Relaxed structures from a DFT study of SiF4 adsorbed on Ge(100)-(2×1), with one Cl on each dimer atom

They can include metastable forms and reference structures, such as a clean host or a free molecule. Learned potentials proposed many of the starting structures, and made any amorphous part.

A slab (Cl8F4Ge56H16Si), relaxed in r2SCAN+rVV10 with the first 32 atoms held:
85
Lattice="11.3135 0 0 0 11.3135 0 0 0 28" pbc="T T F"
H 3.676 0.848 5.005
H 9.331 0.846 5
H 4.809 1.98 5.005
H 10.467 1.982 5
H 0.846 3.675 5
H 6.505 3.676 5.005
H 1.982 4.811 5
H 7.637 4.809 5.005
H 3.675 6.503 5
H 9.333 6.505 5.005
H 4.811 7.639 5
H 10.465 7.637 5.005
H 0.848 9.333 5.005
H 6.503 9.331 5
H 1.98 10.465 5.005
H 7.639 10.467 5
Ge 2.828 0 5.937
Ge 8.485 0 5.937
Ge 0 2.828 5.937
Ge 5.657 2.828 5.937
Ge 2.828 5.657 5.937
Ge 8.485 5.657 5.937
Ge 0 8.485 5.937
Ge 5.657 8.485 5.937
Ge 1.414 1.414 7.351
Ge 7.071 1.414 7.351
Ge 4.243 4.243 7.351
Ge 9.899 4.243 7.351
Ge 1.414 7.071 7.351
Ge 7.071 7.071 7.351
Ge 4.243 9.899 7.351
Ge 9.899 9.899 7.351
Ge 11.294 0.018 8.757
Ge 2.809 2.849 8.756
Ge 8.505 2.808 8.757
Ge 0.02 5.638 8.757
Ge 5.636 5.677 8.756
Ge 2.848 8.465 8.757
Ge 8.467 8.504 8.757
Ge 5.678 11.293 8.756
Ge 4.245 1.416 10.088
Ge 7.069 4.242 10.089
Ge 9.901 7.072 10.093
Ge 1.414 9.898 10.093
Ge 9.9 1.413 10.242
Ge 1.415 4.244 10.242
Ge 4.242 7.071 10.243
Ge 7.072 9.899 10.242
Ge 2.832 0.002 11.459
Ge 5.657 2.828 11.464
Ge 8.483 5.656 11.46
Ge 0.002 8.483 11.472
Ge 0 2.829 11.693
Ge 2.827 5.658 11.7
Ge 5.657 8.485 11.695
Ge 8.486 11.312 11.697
Ge 1.481 1.352 13
Ge 7.008 1.478 13.006
Ge 4.306 4.179 13.008
Ge 9.833 4.308 13
Ge 7.136 7.006 13.004
Ge 1.351 7.135 13.02
Ge 9.962 9.832 13.014
Ge 4.179 9.966 13.002
Ge 5.136 0.522 14.261
Ge 3.352 2.305 14.261
Ge 7.964 3.35 14.26
Ge 6.18 5.134 14.26
Ge 10.791 6.168 14.269
Ge 9.003 7.96 14.271
Ge 2.315 9.011 14.269
Ge 0.524 10.797 14.258
Cl 5.656 0.011 16.283
Cl 11.293 0.095 16.254
Cl 2.838 2.819 16.285
Cl 8.475 2.83 16.283
Cl 0.015 5.559 16.259
Cl 5.662 5.651 16.283
Cl 2.905 8.499 16.274
Cl 8.411 8.515 16.264
F 0.013 8.401 17.793
F 9.908 10.161 18.986
Si 11.204 9.296 19.066
F 1.139 10.222 19.185
F 11.127 8.377 20.324

A slab (Cl8F4Ge56H16Si), relaxed in r2SCAN+rVV10 with the first 32 atoms held:
85
Lattice="11.3135 0 0 0 11.3135 0 0 0 28" pbc="T T F"
H 3.676 0.848 5.005
H 9.331 0.846 5
H 4.809 1.98 5.005
H 10.467 1.982 5
H 0.846 3.675 5
H 6.505 3.676 5.005
H 1.982 4.811 5
H 7.637 4.809 5.005
H 3.675 6.503 5
H 9.333 6.505 5.005
H 4.811 7.639 5
H 10.465 7.637 5.005
H 0.848 9.333 5.005
H 6.503 9.331 5
H 1.98 10.465 5.005
H 7.639 10.467 5
Ge 2.828 0 5.937
Ge 8.485 0 5.937
Ge 0 2.828 5.937
Ge 5.657 2.828 5.937
Ge 2.828 5.657 5.937
Ge 8.485 5.657 5.937
Ge 0 8.485 5.937
Ge 5.657 8.485 5.937
Ge 1.414 1.414 7.351
Ge 7.071 1.414 7.351
Ge 4.243 4.243 7.351
Ge 9.899 4.243 7.351
Ge 1.414 7.071 7.351
Ge 7.071 7.071 7.351
Ge 4.243 9.899 7.351
Ge 9.899 9.899 7.351
Ge 11.293 0.019 8.757
Ge 2.809 2.848 8.757
Ge 8.504 2.809 8.758
Ge 0.02 5.637 8.757
Ge 5.638 5.676 8.757
Ge 2.848 8.465 8.757
Ge 8.466 8.505 8.758
Ge 5.676 11.295 8.758
Ge 4.243 1.415 10.094
Ge 7.07 4.243 10.094
Ge 9.901 7.071 10.092
Ge 1.413 9.898 10.091
Ge 9.9 1.414 10.243
Ge 1.415 4.242 10.244
Ge 4.242 7.069 10.243
Ge 7.071 9.9 10.242
Ge 2.826 -0.001 11.463
Ge 5.655 2.83 11.47
Ge 8.487 5.657 11.464
Ge 0 8.485 11.467
Ge 8.486 0 11.697
Ge 0 2.828 11.697
Ge 2.83 5.655 11.7
Ge 5.658 8.483 11.694
Ge 1.478 1.349 13.007
Ge 7.01 1.481 13.009
Ge 4.307 4.179 13.018
Ge 9.835 4.306 13.008
Ge 7.137 7.006 13.005
Ge 1.352 7.134 13.009
Ge 9.963 9.836 13.009
Ge 4.177 9.96 13.002
Ge 5.135 0.518 14.251
Ge 3.348 2.302 14.267
Ge 7.965 3.352 14.268
Ge 6.18 5.141 14.268
Ge 10.791 6.179 14.261
Ge 9.008 7.963 14.262
Ge 2.306 9.009 14.262
Ge 0.522 10.791 14.263
Cl 2.8 2.806 16.284
Cl 8.53 2.801 16.27
Cl 5.648 5.719 16.267
Cl 11.311 5.658 16.282
Cl 2.824 8.495 16.285
Cl 8.494 8.484 16.284
Cl 5.681 11.248 16.254
Cl 0.001 11.305 16.284
F 5.666 2.94 17.998
F 7.044 1.048 19.022
F 4.498 1.016 19.205
Si 5.764 1.926 19.18
F 5.851 2.717 20.522
